Relaxed structures from a DFT study of Al on Li's site paired with one Li vacancy in Al3Li (Pm-3m)

They can include metastable forms and reference structures, such as a clean host or a free molecule. Learned potentials proposed many of the starting structures, and made any amorphous part.

A periodic cell (Al82Li25), relaxed in r2SCAN:
107
Lattice="12.0029 0 0 0 12.0029 0 0 0 12.0029" pbc="T T T"
Al 0 0.015 0.012
Li 4.012 0.001 0
Li 7.993 0.001 0
Al 2.002 2.008 0.003
Al 6.003 2.002 0.001
Al 10.003 2.008 0.004
Li 0.001 4.011 0.006
Li 4 4.006 0.006
Li 8.005 4.006 0.006
Al 1.997 5.997 0.003
Al 6.003 6 0
Al 10.008 5.997 0.003
Li 0.001 7.984 0.007
Li 4.004 7.996 0
Li 8.001 7.996 -0.001
Al 2.001 10.002 0.002
Al 6.002 10.002 0.002
Al 10.004 10.002 0.002
Al 2.002 0.005 2.006
Al 6.003 0.002 2
Al 10.003 0.005 2.006
Al 0.001 2.032 2.03
Al 4 2.008 2.007
Al 8.006 2.008 2.007
Al 1.979 4.003 2.03
Al 6.003 4.003 2.003
Al 10.027 4.003 2.03
Al 0.001 5.972 2.027
Al 3.999 5.997 2.005
Al 8.006 5.998 2.005
Al 2.001 7.995 2.007
Al 6.003 7.996 2.003
Al 10.004 7.995 2.007
Al 0.001 10.001 2.002
Al 4.002 9.997 2.005
Al 8.003 9.997 2.005
Li 0.001 0.007 4.01
Li 4 0.006 4.005
Li 8.006 0.007 4.005
Al 1.979 2.031 4.002
Al 6.003 2.004 4.002
Al 10.027 2.031 4.002
Li 3.999 4.004 4.003
Li 8.007 4.004 4.003
Al 1.975 5.971 4
Al 6.003 5.999 4.005
Al 10.029 5.971 4
Li 0.001 7.989 4.004
Li 3.998 7.989 4.004
Li 8.007 7.989 4.004
Al 2.004 9.998 4.002
Al 6.003 9.998 4.002
Al 10.001 9.998 4.002
Al 1.997 0.004 5.996
Al 6.003 0.001 5.999
Al 10.008 0.004 5.996
Al 0.002 2.028 5.971
Al 3.999 2.006 5.996
Al 8.006 2.006 5.996
Al 1.975 4.002 5.97
Al 6.003 4.005 5.998
Al 10.03 4.002 5.97
Al 0.001 5.97 5.969
Al 4.002 5.996 5.995
Al 8.003 5.997 5.996
Al 2 7.994 5.996
Al 6.003 7.993 5.998
Al 10.005 7.994 5.996
Al 0.001 10.002 5.999
Al 4.002 9.998 5.999
Al 8.004 9.998 5.999
Li 0.001 0.008 7.983
Li 4.005 0 7.994
Li 8.001 0 7.994
Al 2.002 2.008 7.993
Al 6.003 2.004 7.995
Al 10.004 2.008 7.993
Li 0.002 4.005 7.988
Li 3.998 4.005 7.988
Li 8.007 4.005 7.988
Al 2 5.997 7.993
Al 6.003 6 7.992
Al 10.005 5.997 7.993
Li 0.001 7.989 7.988
Li 4.005 7.996 7.995
Li 8.001 7.996 7.995
Al 2.004 9.998 7.996
Al 6.003 9.998 7.995
Al 10.001 9.998 7.996
Al 2.001 0.003 10.001
Al 6.003 0.003 10.001
Al 10.004 0.003 10.001
Al 0.001 2.004 9.999
Al 4.002 2.006 9.996
Al 8.003 2.006 9.996
Al 2.004 4.003 9.997
Al 6.003 4.003 9.997
Al 10.001 4.003 9.997
Al 0.001 6 10.002
Al 4.002 6 9.998
Al 8.004 6 9.997
Al 2.004 7.997 9.997
Al 6.002 7.996 9.998
Al 10.002 7.997 9.997
Al 0.001 10.003 10.001
Al 4 9.998 9.997
Al 8.005 9.998 9.997

A periodic cell (Al82Li25), relaxed in r2SCAN:
107
Lattice="12.0029 0 0 0 12.0029 0 0 0 12.0029" pbc="T T T"
Al -0.001 0.001 0.017
Li 4.003 0 0.006
Li 7.998 0 0.006
Al 1.998 1.999 0.005
Al 6.001 1.998 0.001
Al 10.003 1.999 0.005
Li 0 4.004 0.006
Li 4.003 4.004 0
Li 7.998 4.003 0
Al 1.997 6.001 0.001
Al 6.001 6.001 0.001
Al 10.005 6.001 0.001
Li -0.001 7.999 0.006
Li 4.003 7.999 0
Li 7.999 7.999 0
Al 1.998 10.004 0.005
Al 6.001 10.005 0.001
Al 10.004 10.004 0.005
Al 1.977 0 2.033
Al 6.001 0 2.001
Al 10.025 0 2.033
Al -0.001 1.977 2.033
Al 3.998 2.001 2.007
Al 8.003 2.001 2.007
Al 2.001 3.998 2.007
Al 6.001 4 2.003
Al 10.001 3.999 2.007
Al 0 6.001 2
Al 4 6.001 2.003
Al 8.002 6.001 2.004
Al 2.001 8.004 2.007
Al 6.001 8.002 2.003
Al 10.001 8.004 2.007
Al -0.001 10.026 2.032
Al 3.998 10.002 2.007
Al 8.003 10.002 2.008
Li 3.998 -0.001 4.006
Li 8.004 -0.001 4.006
Al 1.976 1.976 4.002
Al 6.001 2.002 4.003
Al 10.026 1.976 4.002
Li 0 3.999 4.005
Li 3.997 3.997 4.004
Li 8.005 3.997 4.004
Al 2.002 6.001 4.003
Al 6.001 6.001 4.005
Al 10 6.001 4.003
Li 0 8.004 4.005
Li 3.997 8.005 4.004
Li 8.005 8.005 4.004
Al 1.976 10.026 4.002
Al 6.001 10 4.003
Al 10.026 10.026 4.002
Al 1.969 -0.001 5.969
Al 6.001 -0.001 6
Al 10.033 -0.001 5.969
Al 0 1.969 5.969
Al 3.998 1.999 5.997
Al 8.005 1.999 5.997
Al 1.999 3.998 5.997
Al 6.001 4.003 5.999
Al 10.003 3.998 5.997
Al 0 6.001 6
Al 4.004 6.001 5.999
Al 7.999 6.001 5.999
Al 1.999 8.005 5.997
Al 6.001 7.998 5.999
Al 10.004 8.004 5.997
Al 0 10.033 5.969
Al 3.998 10.003 5.997
Al 8.005 10.003 5.997
Li 0 0 7.984
Li 3.996 -0.001 7.988
Li 8.006 -0.001 7.988
Al 1.999 1.999 7.993
Al 6.001 2.001 7.996
Al 10.003 1.999 7.994
Li 0 3.996 7.989
Li 4.003 4.003 7.996
Li 8 4.002 7.996
Al 2.001 6.001 7.996
Al 6.001 6.001 7.993
Al 10.001 6.001 7.996
Li 0 8.006 7.989
Li 4.003 7.999 7.996
Li 8 8 7.996
Al 1.999 10.003 7.993
Al 6.001 10.001 7.996
Al 10.003 10.003 7.994
Al 1.999 0 10.002
Al 6.001 -0.001 10.002
Al 10.003 0 10.002
Al 0 1.999 10.001
Al 3.999 2.002 9.997
Al 8.003 2.002 9.997
Al 2.002 3.999 9.997
Al 6.001 3.998 9.998
Al 10 3.999 9.997
Al 0 6.001 10.002
Al 3.998 6.001 9.998
Al 8.004 6.001 9.998
Al 2.002 8.003 9.997
Al 6.001 8.004 9.998
Al 10 8.003 9.997
Al 0 10.003 10.001
Al 3.999 10 9.997
Al 8.003 10 9.997

A periodic cell (Al82Li25), relaxed in r2SCAN:
107
Lattice="12.0029 0 0 0 12.0029 0 0 0 12.0029" pbc="T T T"
Al 0.06 0 0.04
Li 3.968 -0.001 0.046
Li 7.982 -0.001 0.008
Al 1.998 2.018 0.013
Al 9.996 2 0.003
Li -0.001 4.016 -0.001
Li 4.003 4.013 -0.001
Li 7.995 4.003 0.006
Al 5.997 6.001 0.001
Al 10 6.001 0.004
Li -0.001 7.986 -0.001
Li 4.003 7.988 -0.001
Li 7.995 7.998 0.006
Al 1.997 9.984 0.013
Al 9.996 10.002 0.003
Al 5.978 -0.001 2
Al 10.006 -0.001 2
Al 0.034 1.991 2
Al 4.004 2.039 2
Al 7.993 2.005 2
Al 1.998 4.013 2
Al 5.989 3.999 2
Al 10.014 3.985 2
Al 4.002 6.001 2
Al 7.995 6.001 2
Al 11.993 6.001 1.999
Al 1.998 7.989 2
Al 5.989 8.002 2
Al 10.013 8.017 2
Al 0.033 10.011 2
Al 4.003 9.963 2
Al 7.993 9.996 2
Al 0.061 -0.001 3.96
Li 3.969 -0.001 3.953
Li 7.982 -0.001 3.991
Al 1.998 2.019 3.986
Al 5.996 2.002 4.001
Al 9.997 2 3.997
Li -0.001 4.016 4
Li 4.003 4.013 4.001
Li 7.995 4.003 3.993
Al 1.998 6.001 4.006
Al 5.997 6.001 3.999
Al 10 6.001 3.995
Li -0.001 7.986 4
Li 4.003 7.988 4
Li 7.995 7.998 3.993
Al 1.998 9.983 3.986
Al 5.995 10 4.001
Al 9.996 10.001 3.997
Al 2.003 -0.001 5.994
Al 5.995 -0.001 5.993
Al 10.014 -0.001 5.985
Al 0.001 1.998 6.002
Al 4.002 2.003 5.997
Al 7.997 1.996 5.997
Al 2.006 3.995 5.99
Al 5.994 4.002 5.997
Al 10 4 5.998
Al 0.005 6.001 5.996
Al 4.001 6.001 6.002
Al 7.994 6.001 5.993
Al 2.006 8.006 5.99
Al 5.994 8 5.997
Al 10 8.002 5.998
Al 0.001 10.004 6.002
Al 4.002 9.998 5.997
Al 7.997 10.005 5.997
Li 0.009 -0.001 8.002
Li 4.002 -0.001 8.001
Li 7.994 -0.001 8.001
Al 2.007 2.006 8.001
Al 5.995 1.997 8.001
Al 10.002 1.996 8.001
Li 0.009 4.005 8.001
Li 3.998 4.001 8.001
Li 7.996 3.999 8.001
Al 2.005 6.001 8.001
Al 5.993 6.001 8.001
Al 10.009 6.001 8.001
Li 0.009 7.996 8.001
Li 3.998 8.001 8.001
Li 7.996 8.003 8.001
Al 2.007 9.996 8.001
Al 5.995 10.004 8.001
Al 10.002 10.006 8.001
Al 2.003 0 10.009
Al 5.995 -0.001 10.01
Al 10.014 -0.001 10.017
Al 0.001 1.998 10.001
Al 4.002 2.003 10.006
Al 7.997 1.997 10.005
Al 2.005 3.995 10.012
Al 5.994 4.002 10.005
Al 9.999 4 10.005
Al 0.005 6.001 10.007
Al 4 6.001 10.001
Al 7.994 6.001 10.009
Al 2.005 8.007 10.013
Al 5.994 8 10.005
Al 9.999 8.002 10.005
Al 0.001 10.004 10.001
Al 4.002 9.999 10.006
Al 7.997 10.005 10.005
Al 5.995 2.002 12.001
Al 1.998 6.001 11.997
Al 5.995 10 12.001

A periodic cell (Al82Li25), relaxed in r2SCAN:
107
Lattice="12.0029 0 0 0 12.0029 0 0 0 12.0029" pbc="T T T"
Li 7.988 0.01 0.002
Al 5.991 2.005 0.004
Al 10.006 2.007 0.008
Li 7.994 4.002 0
Al 2.005 5.991 0.004
Al 10.007 5.993 0.002
Li 0.01 7.989 0.003
Li 4.002 7.995 0
Li 7.994 7.993 0.004
Al 2.006 10.007 0.007
Al 5.993 10.006 0.002
Al 9.999 10 0.002
Al 1.994 0.019 1.984
Al 5.996 -0.001 2.002
Al 9.997 0.002 2.003
Al 0.018 1.995 1.984
Al 4 2.012 1.966
Al 7.995 2.007 2.002
Al 2.012 4 1.966
Al 5.995 4.005 2.001
Al 9.999 4.001 2.003
Al -0.001 5.996 2.002
Al 4.005 5.995 2.001
Al 7.995 5.995 2.009
Al 2.007 7.996 2.002
Al 5.995 7.995 2.009
Al 10.001 8.001 2.01
Al 0.002 9.999 2.003
Al 4.001 9.999 2.003
Al 8.001 10.001 2.011
Li 3.974 0.044 4.004
Li 7.984 0.011 4.003
Al 0.065 0.066 4.008
Al 5.973 2.006 4.002
Al 10.011 2.003 4.003
Li 0.044 3.973 4.004
Li 3.953 3.953 4.003
Li 7.989 3.998 4.004
Al 2.006 5.974 4.002
Al 5.992 5.992 4.006
Al 10.008 5.995 4.002
Li 0.012 7.985 4.003
Li 3.998 7.989 4.004
Li 7.994 7.994 4.003
Al 2.003 10.011 4.003
Al 5.995 10.007 4.002
Al 10.014 10.014 4
Al 1.992 0.019 6.019
Al 5.997 0 5.998
Al 9.999 0 5.996
Al 0.019 1.992 6.02
Al 4.003 2.007 6.038
Al 7.993 2.005 6.003
Al 2.007 4.002 6.038
Al 5.995 4.005 6.005
Al 10.002 4.002 6.001
Al 0.001 5.996 5.998
Al 4.005 5.995 6.004
Al 7.994 5.996 5.995
Al 2.005 7.993 6.002
Al 5.996 7.994 5.995
Al 10.004 8 5.993
Al -0.001 10 5.996
Al 4.002 10.002 6.001
Al 8.001 10.004 5.994
Li 4.007 -0.001 8.005
Li 7.993 0.009 7.995
Al 2.003 2.003 8.016
Al 5.989 2.007 7.994
Al 10.011 2.004 7.99
Li 0 4.007 8.005
Li 4.006 4.006 8.01
Li 7.999 3.998 7.995
Al 2.007 5.989 7.994
Al 5.997 5.997 7.997
Al 10.005 5.995 7.996
Li 0.009 7.993 7.995
Li 3.998 7.998 7.995
Li 7.997 7.996 7.994
Al 2.004 10.01 7.99
Al 5.995 10.005 7.996
Al 9.999 9.999 7.996
Li 12 12 8.006
Al 5.999 0.004 10.001
Al 10.002 0.006 10.004
Al 4.008 2.004 9.994
Al 7.995 2.007 9.994
Al 11.997 1.999 9.998
Al 2.004 4.008 9.995
Al 5.999 4.002 9.998
Al 9.996 3.999 9.997
Al 0.005 5.999 10.002
Al 4.001 5.999 9.998
Al 7.996 5.994 9.998
Al 2.007 7.996 9.994
Al 5.994 7.995 9.998
Al 10.011 7.998 10
Al 0.006 10.002 10.003
Al 3.999 9.996 9.997
Al 7.998 10.01 10
Al 1.999 11.997 9.998
Al 0.007 0.008 11.992
Li 4.011 0 11.994
Al 2.006 2.006 11.982
Li 0 4.012 11.994
Li 4.009 4.009 11.988
Al 5.996 5.996 12.001

A periodic cell (Al82Li25), relaxed in r2SCAN:
107
Lattice="12.0029 0 0 0 12.0029 0 0 0 12.0029" pbc="T T T"
Li 7.992 0.006 0.001
Al 5.991 1.996 0.003
Al 10.018 1.997 0.01
Li 7.997 3.994 0
Al 2.002 5.989 0.011
Al 5.994 5.995 0.004
Al 10.005 6 0
Li 0.011 7.996 0
Li 4.001 7.996 0.002
Li 7.995 7.999 0.005
Al 2.007 10.008 0.001
Al 10.003 10.005 0
Al 1.999 0.004 1.961
Al 10.01 0.004 1.998
Al 0.021 2.009 1.987
Al 4 2.002 1.964
Al 7.996 1.999 2.002
Al 1.995 3.979 1.991
Al 5.999 4.001 2.005
Al 10.003 4.002 2.007
Al 0.001 6.004 2.003
Al 4 5.997 2.005
Al 8.002 5.994 2.011
Al 2.007 8.007 2.002
Al 5.995 8.004 2.008
Al 10.004 8.001 2.01
Al 0.001 10.004 2.001
Al 4.007 10.003 1.998
Al 8 10.006 2.007
Al 5.995 12 1.996
Li 0.049 0.031 4.012
Li 3.952 0.05 4.003
Li 7.992 0.008 4.003
Al 5.973 2.002 4.001
Al 10.022 2.005 4.002
Al 0.068 3.943 4.01
Li 3.971 3.956 4.003
Li 7.987 3.991 4.004
Al 2.005 5.988 4.002
Al 5.995 5.991 4.006
Al 10.016 5.987 4.002
Li 0.013 8.01 4.004
Li 3.998 8.005 4.004
Li 7.997 8.003 4
Al 2.003 10.025 4.001
Al 5.995 10.008 4
Al 10.009 10.007 4
Al 2.005 0 6.041
Al 10.007 0.002 5.998
Al 0.021 2.008 6.02
Al 4.004 1.998 6.038
Al 7.995 2.001 6.001
Al 1.998 3.985 6.021
Al 5.997 4.003 5.999
Al 10.001 4.002 6
Al 0.003 6.003 6
Al 4.004 5.998 6.002
Al 7.999 5.997 5.992
Al 2.007 8.005 6.002
Al 5.999 8 5.992
Al 10.005 8.001 5.991
Al 0.001 10.006 5.998
Al 4.006 10.006 6.003
Al 7.999 10.005 5.994
Al 5.997 12.002 6.003
Li 7.997 0.006 7.991
Al 2.004 2.003 8.015
Al 5.991 2 7.995
Al 10.012 2.001 7.988
Li 0 4.007 8.013
Li 4.006 4.003 8.007
Li 7.997 3.994 7.996
Al 2.006 5.99 7.989
Al 5.996 5.996 7.994
Al 10.003 6 7.997
Li 0.009 8.001 7.994
Li 4.001 8 7.995
Li 7.998 8 7.993
Al 2.007 10.011 7.995
Al 5.999 10.007 7.999
Al 10.002 10.008 7.992
Li 4.01 12.001 8.009
Li 12.002 12 7.995
Al 6.001 0.001 10.001
Al 9.996 0.004 9.994
Al 4.006 2.002 9.998
Al 7.998 2.001 9.995
Al 11.998 2 9.993
Al 2.003 4.009 9.997
Al 5.998 3.997 9.999
Al 10.001 3.996 9.998
Al 0.006 6.001 10
Al 4 6.002 9.999
Al 7.999 5.993 9.999
Al 2.008 8.001 9.995
Al 5.994 8.005 10.001
Al 10.01 8.001 10.001
Al 0.007 10.002 9.996
Al 4.003 10.001 9.999
Al 7.994 10.009 9.999
Al 2.002 12 9.991
Al 0.004 -0.001 11.986
Al 1.997 2.001 11.985
Li 0 4.013 11.983
Li 4.005 4.004 11.995
Al 5.997 10.008 12.001
Li 4.012 12.001 11.989

A periodic cell (Al82Li25), relaxed in r2SCAN:
107
Lattice="12.0029 0 0 0 12.0029 0 0 0 12.0029" pbc="T T T"
Al 0.01 0.02 -0.001
Li 7.989 0.007 0.002
Al 5.994 2.006 0.003
Al 9.999 2.013 0.002
Li 7.999 4.006 0.005
Al 2.002 5.991 0.003
Al 10.01 5.992 0.004
Li 0.008 7.982 0.009
Li 4.004 7.993 -0.001
Li 7.998 7.994 0.001
Al 2.007 10.001 0.005
Al 5.996 10.004 0.004
Al 10.005 10.002 0.006
Al 1.997 0.017 1.99
Al 6.001 0.001 2.001
Al 9.997 0.009 2.005
Al 0.002 2.024 1.994
Al 3.996 2.018 1.977
Al 8.003 2.011 2.002
Al 1.994 4.009 1.979
Al 6.002 4.005 1.998
Al 10.021 4.002 2.022
Al -0.001 5.967 2.025
Al 4.003 5.997 2
Al 8.002 5.995 2.008
Al 2.004 7.987 2.005
Al 5.999 7.992 2.006
Al 10.005 7.995 2.011
Al 0.006 9.999 2.005
Al 4 9.992 2.002
Al 8.004 9.996 2.009
Al 0.023 0.039 4.008
Li 4.006 0.009 4.004
Li 7.993 0.014 4.003
Al 5.986 2.006 4.002
Al 10.034 2.038 4.002
Li 1.962 2.058 4.001
Li 3.997 3.999 4.003
Li 8 4.002 4.003
Al 1.97 5.933 4.001
Al 6.003 5.999 4.005
Al 10.031 5.97 4
Li 0.01 7.972 4.003
Li 3.993 7.976 4.003
Li 8.004 7.984 4.003
Al 2.006 10.001 4.002
Al 6.003 9.997 4.002
Al 10.005 10.002 4
Al 1.992 0.017 6.013
Al 6.001 0.001 5.998
Al 10 0.005 5.995
Al 0.001 2.019 6.007
Al 3.997 2.012 6.026
Al 8.001 2.008 6.002
Al 1.988 4.008 6.021
Al 6.002 4.005 6.005
Al 10.027 4.002 5.978
Al 0 5.965 5.971
Al 4.003 5.995 6.002
Al 8 5.994 5.994
Al 2.002 7.985 5.998
Al 6 7.99 5.996
Al 10.007 7.993 5.992
Al 0.004 9.999 5.994
Al 4.001 9.995 6.002
Al 8.004 9.999 5.995
Li 0.001 0.004 8
Li 4.005 0.001 8.001
Li 7.995 0.005 7.995
Al 2.003 2.005 8.016
Al 5.993 2.007 7.993
Al 10.004 2.009 7.994
Li 0 4.008 8.003
Li 4.003 4.006 8.005
Li 8.004 4.002 7.989
Al 2.004 5.989 7.992
Al 6 5.997 7.996
Al 10.008 5.994 7.992
Li 0.008 7.986 7.986
Li 4.001 7.995 7.995
Li 7.999 7.995 7.994
Al 2.006 10.002 7.992
Al 5.998 10.001 7.993
Al 10.002 9.998 7.991
Al 6 0.005 10.001
Al 10.005 0.006 10.004
Al 4.01 2.005 9.993
Al 7.999 2.008 9.993
Al 11.999 2 9.999
Al 2.007 4.008 9.995
Al 6 4.003 9.996
Al 9.996 4.002 9.996
Al 0.006 6 10.001
Al 4.002 5.999 9.997
Al 7.999 5.996 9.998
Al 2.007 7.996 9.995
Al 5.997 7.992 9.998
Al 10.009 7.995 9.998
Al 0.004 10.003 10.005
Al 3.999 9.994 9.996
Al 8.004 10.006 9.999
Al 2 11.996 10
Li 4.01 0.003 11.996
Al 2.007 2.009 11.982
Li 0 4.013 11.994
Li 4.006 4.009 11.991
Al 5.998 5.997 12

A periodic cell (Al82Li25), relaxed in r2SCAN:
107
Lattice="12.0029 0 0 0 12.0029 0 0 0 12.0029" pbc="T T T"
Li 7.997 0.002 0.005
Al 5.994 1.994 0.002
Al 10.01 1.993 0.005
Li 7.997 3.997 0
Al 2.002 5.996 0.007
Al 5.996 5.997 0.004
Al 10.007 6 0.004
Li 0.008 8.002 0.006
Li 4.003 7.998 0
Li 7.998 8 0.003
Al 2.006 10.006 0.002
Al 10.005 10.006 0.003
Al 10.03 0.002 2.021
Al 0.003 1.988 1.995
Al 3.995 1.996 1.977
Al 8.002 1.996 2.002
Al 1.992 3.983 1.994
Al 6.002 3.999 2.005
Al 10.002 3.997 2.009
Al 0.004 6.004 2.005
Al 3.998 6.003 2.003
Al 8.005 5.998 2.01
Al 2.004 8.013 2.004
Al 5.998 8.006 2.006
Al 10.004 8.005 2.011
Al 0 10.027 2.025
Al 4.004 10.001 1.999
Al 8.004 10.005 2.007
Al 1.985 11.999 1.979
Al 6.001 11.999 1.994
Li 3.997 0.002 4.003
Li 8.002 0.003 4.003
Li 1.955 1.948 4
Al 5.986 2 4.002
Al 10.046 1.97 4
Al 0.025 3.971 4.011
Li 4.003 3.991 4.003
Li 7.995 3.988 4.004
Al 2.006 5.999 4.003
Al 6.002 5.999 4.005
Al 10.007 5.999 4.003
Li 0.01 8.021 4.005
Li 3.992 8.016 4.004
Li 8.005 8.011 4.001
Al 6.004 10 4.001
Al 10.032 10.029 3.999
Al 1.968 10.063 4
Al 10.032 0 5.975
Al 0.002 1.98 6.008
Al 3.996 1.991 6.025
Al 8.002 1.996 6
Al 1.996 3.985 6.016
Al 6.001 4.001 5.999
Al 9.999 3.996 5.999
Al 0.005 6.004 5.998
Al 4.003 6.004 6.003
Al 8 6.001 5.993
Al 2.002 8.012 5.999
Al 6.001 8.002 5.994
Al 10.007 8.006 5.99
Al 0 10.036 5.972
Al 4.002 10.004 6.001
Al 8.005 10.006 5.993
Al 1.983 11.996 6.019
Al 6.002 12.001 6.004
Li 8.003 0.002 7.986
Al 2.002 1.998 8.015
Al 5.993 1.998 7.994
Al 10.005 1.995 7.992
Li 0.002 4 8.006
Li 4.003 3.998 8.004
Li 7.997 3.995 7.996
Al 2.007 5.997 7.991
Al 5.997 5.998 7.991
Al 10.004 6.001 7.992
Li 0.007 8.009 7.986
Li 4.002 8.002 7.996
Li 8 8.001 7.994
Al 2.003 10.011 7.993
Al 6 10.005 7.998
Al 10.005 10.009 7.99
Li -0.001 11.999 7.996
Li 4.003 12.001 8.004
Al 9.997 0.001 9.996
Al 4.007 2.001 9.998
Al 8.001 1.999 9.995
Al 11.998 1.999 9.996
Al 2.003 4.009 9.997
Al 5.999 3.995 9.998
Al 10.002 3.995 9.997
Al 0.004 6.002 9.999
Al 3.999 6.003 9.998
Al 8.005 5.996 9.998
Al 2.007 8.002 9.995
Al 5.997 8.008 9.999
Al 10.008 8.004 9.999
Al 0.006 10.002 9.999
Al 4.002 10 9.998
Al 7.997 10.006 9.997
Al 2.003 11.999 9.995
Al 6.002 12.001 10
Al 0.004 -0.001 11.997
Al 1.996 1.998 11.985
Li 0.001 4.008 11.988
Li 4.002 4 11.997
Al 5.998 10.007 12.001
Li 4.008 12 11.992

A periodic cell (Al82Li25), relaxed in r2SCAN:
107
Lattice="12.0029 0 0 0 12.0029 0 0 0 12.0029" pbc="T T T"
Al 1.984 2.005 -0.001
Al 6.004 2.001 0.002
Al 2.004 5.994 0
Al 6.005 5.992 0.001
Al 10.002 5.988 0.006
Li 4.008 7.994 0.003
Li 8.002 7.994 0.003
Li 12.001 7.992 -0.001
Al 6.005 10.009 0
Al 9.998 10.006 0.003
Al 2.002 0.004 1.974
Al 10.004 0.015 1.975
Al 4.008 2.005 1.972
Al 7.998 2.006 1.961
Al 11.982 2.004 1.997
Al 2.004 3.999 1.985
Al 6.006 4.002 2
Al 9.999 3.985 1.987
Al 0.002 6.01 2.002
Al 4.006 5.993 2.007
Al 8.002 5.991 2.008
Al 2.006 8.001 2.008
Al 6.005 7.999 2.009
Al 9.996 8.001 2.007
Al 0.002 9.99 1.998
Al 4.006 10.001 2.004
Al 8 10.004 2.004
Al 6.006 12 1.996
Li 4.016 0.014 4.001
Li 8.028 0.05 4.001
Al 11.962 0.042 4.007
Li 1.969 2.004 4.002
Al 6.013 2.004 4.001
Li 4.015 3.987 4.003
Li 8.028 3.951 4.003
Al 11.964 3.968 4.007
Al 1.997 5.985 4.002
Al 6.009 5.991 4.005
Al 9.998 5.989 4.002
Li 4.011 7.997 4.002
Li 7.996 7.997 4.003
Li 12.001 7.997 4.003
Al 1.996 10.015 3.999
Al 6.009 10.005 4
Al 10 10.009 4
Al 2.003 0.002 6.019
Al 6.006 -0.001 6.003
Al 10.001 0.014 6.02
Al 4.011 2.002 6.029
Al 7.995 2.002 6.04
Al 11.981 2.001 6.006
Al 2.006 4.002 6.023
Al 6.006 4.003 6.005
Al 9.998 3.991 6.022
Al 0.002 6.009 6
Al 4.008 5.997 5.998
Al 7.999 5.994 5.998
Al 2.003 8.001 5.994
Al 6.004 7.997 5.992
Al 9.998 8 5.996
Al 0.002 9.993 5.996
Al 4.006 10.003 5.996
Al 8.001 10.006 5.996
Li 0.001 -0.001 8.008
Li 4.01 0.006 8.004
Li 7.994 0.003 8.005
Al 1.983 2.001 7.996
Al 6.004 2.002 7.994
Al 10.01 2.002 8.004
Li 0.001 4.006 8.014
Li 4.008 3.995 8.007
Li 7.996 3.999 8.007
Al 2.007 5.995 7.997
Al 6.004 5.995 7.995
Al 9.999 5.99 7.991
Li -0.001 7.998 7.996
Li 4.003 8 7.994
Li 8.007 8 7.993
Al 2.007 10.006 7.995
Al 6.004 10.009 7.997
Al 9.999 10.012 7.99
Al 2.001 0.005 9.998
Al 6.002 0.004 10
Al 10.003 0.003 9.996
Al 0.001 1.999 9.995
Al 4.007 2.003 9.993
Al 7.999 2.003 9.994
Al 2.003 3.999 9.994
Al 6.003 3.996 9.997
Al 10.001 4.001 9.993
Al 0 5.996 9.999
Al 4.009 5.995 9.997
Al 7.999 5.995 9.996
Al 1.995 7.999 9.999
Al 6.006 8 9.999
Al 10.007 7.998 9.996
Al 4.01 10.006 9.999
Al 7.998 10.004 9.999
Al 12.001 10.006 10.003
Al -0.001 0.015 11.985
Li 4.013 0.007 11.992
Li 7.99 0.004 11.992
Al 10.009 2.006 11.992
Li 0 4.012 11.979
Li 4.009 3.999 11.991
Li 7.995 4.002 11.991
Al 2.009 10 12.001

A periodic cell (Al82Li25), relaxed in r2SCAN:
107
Lattice="12.0029 0 0 0 12.0029 0 0 0 12.0029" pbc="T T T"
Al 2.02 1.987 0.013
Al 9.984 1.987 0.013
Li 0 3.972 0.027
Li 4.009 4 -0.001
Al 2 5.999 0.002
Al 6.002 6.001 0.003
Al 10.005 5.999 0.002
Li 0.001 7.996 0.004
Li 4.003 7.999 0.005
Li 8.001 7.999 0.005
Al 6.002 10.005 -0.001
Al 0 0.068 0.066
Al 2.02 0.014 1.986
Al 9.984 0.014 1.986
Al 4.02 2 1.999
Al 7.984 2 1.999
Al 2.02 3.987 2.013
Al 6.002 4.007 2.002
Al 9.984 3.987 2.013
Al 0 5.99 2.002
Al 3.995 5.99 2.003
Al 8.009 5.99 2.003
Al 2.007 8.002 1.999
Al 6.002 8.002 1.999
Al 9.997 8.002 1.999
Al 0.001 10.014 1.995
Al 3.994 10.014 1.995
Al 8.009 10.013 1.995
Al 6.002 11.996 1.996
Al 0.001 3.932 3.932
Li 0.001 0.028 3.971
Li 4.009 0 3.999
Li 7.995 0 3.999
Al 2.02 2.013 3.986
Al 6.002 2.003 4.006
Al 9.984 2.013 3.986
Li 4.023 4.003 4.003
Li 7.982 4.004 4.003
Al 2.003 6.001 4
Al 6.002 5.998 3.999
Al 10.002 6 4
Li 0.001 8.008 3.994
Li 4.004 8.004 3.993
Li 8.001 8.004 3.993
Al 2 10.004 3.997
Al 6.002 10.002 3.995
Al 10.005 10.004 3.997
Al 2 0.003 5.998
Al 6.002 0.004 6
Al 10.005 0.003 5.998
Al 0.001 2.003 5.989
Al 3.995 2.004 5.989
Al 8.01 2.004 5.989
Al 2.003 4.002 6
Al 6.002 4 5.997
Al 10.002 4.002 6
Al 0.001 5.987 5.986
Al 4.005 6 5.999
Al 7.999 6 6
Al 1.998 7.998 5.997
Al 6.002 7.997 5.991
Al 10.007 7.998 5.997
Al 0.001 10.008 5.994
Al 3.999 10.008 5.994
Al 8.005 10.008 5.994
Li 0.001 0.005 7.994
Li 4.004 0.006 7.998
Li 8.001 0.006 7.998
Al 2.008 2 8.001
Al 6.002 2 8.001
Al 9.997 2 8
Li 0.001 3.995 8.007
Li 4.004 3.994 8.003
Li 8.001 3.994 8.003
Al 1.998 5.998 7.997
Al 6.002 5.993 7.996
Al 10.007 5.998 7.997
Li 0.001 8.002 8
Li 4.004 8.002 8.001
Li 8.001 8.002 8.001
Al 1.998 10.006 8.004
Al 6.002 10.011 8.005
Al 10.006 10.005 8.004
Al 6.002 0 10.004
Al 0.001 1.997 10.012
Al 3.995 1.996 10.012
Al 8.009 1.996 10.012
Al 2 3.998 10.003
Al 6.002 3.997 10.001
Al 10.005 3.998 10.003
Al 0.001 5.995 10.007
Al 3.999 5.995 10.007
Al 8.006 5.995 10.007
Al 1.998 8.005 10.004
Al 6.002 8.006 10.01
Al 10.007 8.005 10.004
Al 0.001 10.016 10.015
Al 4.005 10.003 10.002
Al 7.999 10.003 10.002
Al 2.002 12.002 10.001
Al 10.002 12.002 10.001
Al 6.002 1.997 11.995
Li 7.995 4 12.002
Al 2.002 10.003 12
Al 10.002 10.002 12
Li 4.022 12 11.998
Li 7.981 12 11.999
